Relaxed structures: P4/mmm CoPt(001) on Pm-3m ScPd3(100)

2 cells of CoPt(001) on 1 of ScPd3(100), with [1-10] along [010]; the film is strained by +5.0% and +5.0% in the plane and −5.5% along its normal. The learned potential PET-MAD placed the film on the substrate, for up to three pairs of terminations. DFT then relaxed up to 6 Å on each side of the interface, with the rest of the substrate held and the rest of the film rigid, and the same atoms of each slab alone.

The interface (8 Co, 9 Pd, 8 Pt and 3 Sc atoms), relaxed in r2SCAN+rVV10:
28
Lattice="3.9657 0 0 0 3.9657 0 0 0 38.4" pbc="T T F"
Pd 1.98 0.001 7.188
Pd 3.964 1.983 7.188
Sc 0 0.001 9.044
Pd 1.982 1.985 9.117
Pd 1.981 0 11.077
Pd 3.965 1.983 11.077
Pd 1.981 1.981 13.014
Sc 3.964 3.964 13.054
Pd 3.962 1.98 14.995
Pd 1.98 3.963 14.995
Sc 3.961 3.961 16.925
Pd 1.978 1.978 16.977
Pt 3.96 1.977 18.97
Pt 1.977 3.96 18.97
Co 1.977 1.976 20.669
Co 3.96 3.959 20.676
Pt 3.959 1.976 22.422
Pt 1.977 3.959 22.422
Co 1.977 1.976 24.173
Co 3.96 3.959 24.173
Pt 3.96 1.976 25.927
Pt 1.977 3.959 25.927
Co 1.977 1.976 27.682
Co 3.96 3.959 27.682
Pt 3.96 1.976 29.436
Pt 1.977 3.959 29.436
Co 1.977 1.976 31.191
Co 3.96 3.959 31.191

The strained slab of P4/mmm CoPt(001) alone (8 Co and 8 Pt atoms), relaxed in r2SCAN+rVV10:
16
Lattice="3.9657 0 0 0 3.9657 0 0 0 25.6" pbc="T T F"
Pt 3.963 1.981 6.758
Pt 1.98 3.964 6.758
Co 1.98 1.981 8.383
Co 3.963 3.963 8.351
Pt 3.963 1.981 10.189
Pt 1.98 3.964 10.189
Co 1.98 1.981 11.923
Co 3.963 3.963 11.923
Pt 3.963 1.981 13.677
Pt 1.98 3.963 13.677
Co 1.98 1.981 15.432
Co 3.963 3.963 15.432
Pt 3.963 1.981 17.186
Pt 1.98 3.963 17.186
Co 1.98 1.981 18.941
Co 3.963 3.963 18.941

The interface (8 Co, 9 Pd, 8 Pt and 3 Sc atoms), relaxed in r2SCAN+rVV10:
28
Lattice="3.9657 0 0 0 3.9657 0 0 0 38.4" pbc="T T F"
Pd 1.98 0.001 7.306
Pd 3.964 1.983 7.306
Sc 0 0.001 9.162
Pd 1.982 1.985 9.235
Pd 1.981 0 11.195
Pd 3.965 1.983 11.195
Sc 3.965 0 13.121
Pd 1.982 1.982 13.126
Pd 0 1.982 15.094
Pd 1.983 3.965 15.094
Sc 0 3.964 16.947
Pd 1.983 1.981 17.094
Co 0 1.981 18.905
Co 1.983 3.964 18.905
Pt 1.983 1.981 20.6
Pt 0 3.964 20.588
Co 0 1.981 22.369
Co 1.983 3.964 22.369
Pt 1.983 1.981 24.098
Pt 0 3.964 24.098
Co 0 1.981 25.853
Co 1.983 3.964 25.853
Pt 1.983 1.981 27.607
Pt 0 3.964 27.607
Co 0 1.981 29.362
Co 1.983 3.964 29.362
Pt 1.983 1.981 31.116
Pt 0 3.964 31.116

The strained slab of P4/mmm CoPt(001) alone (8 Co and 8 Pt atoms), relaxed in r2SCAN+rVV10:
16
Lattice="3.9657 0 0 0 3.9657 0 0 0 25.6" pbc="T T F"
Co 0 1.981 6.722
Co 1.983 3.964 6.772
Pt 1.983 1.981 8.425
Pt 0 3.964 8.425
Co 0 1.981 10.161
Co 1.983 3.964 10.187
Pt 1.983 1.981 11.923
Pt 0 3.964 11.923
Co 0 1.981 13.677
Co 1.983 3.964 13.677
Pt 1.983 1.981 15.432
Pt 0 3.964 15.432
Co 0 1.981 17.186
Co 1.983 3.964 17.186
Pt 1.983 1.981 18.941
Pt 0 3.964 18.941

The interface (8 Co, 9 Pd, 8 Pt and 3 Sc atoms), relaxed in r2SCAN+rVV10:
28
Lattice="3.9657 0 0 0 3.9657 0 0 0 38.4" pbc="T T F"
Sc 0 0 7.329
Pd 1.977 1.98 7.334
Pd 3.964 1.98 9.25
Pd 1.982 3.965 9.25
Pd 1.982 1.984 11.242
Sc 0 3.964 11.264
Pd 1.982 0.001 13.214
Pd 3.965 1.983 13.214
Sc 3.964 0.001 15.12
Pd 1.981 1.984 15.191
Pd 1.98 0.002 17.157
Pd 3.963 1.985 17.157
Co 3.963 0.003 18.82
Co 1.98 1.986 18.849
Pt 1.98 0.003 20.564
Pt 3.962 1.986 20.564
Co 3.962 0.003 22.316
Co 1.979 1.986 22.306
Pt 1.979 0.003 24.048
Pt 3.962 1.986 24.048
Co 3.962 0.003 25.802
Co 1.979 1.986 25.802
Pt 1.979 0.003 27.557
Pt 3.962 1.986 27.557
Co 3.962 0.003 29.311
Co 1.979 1.986 29.311
Pt 1.979 0.003 31.066
Pt 3.962 1.986 31.066
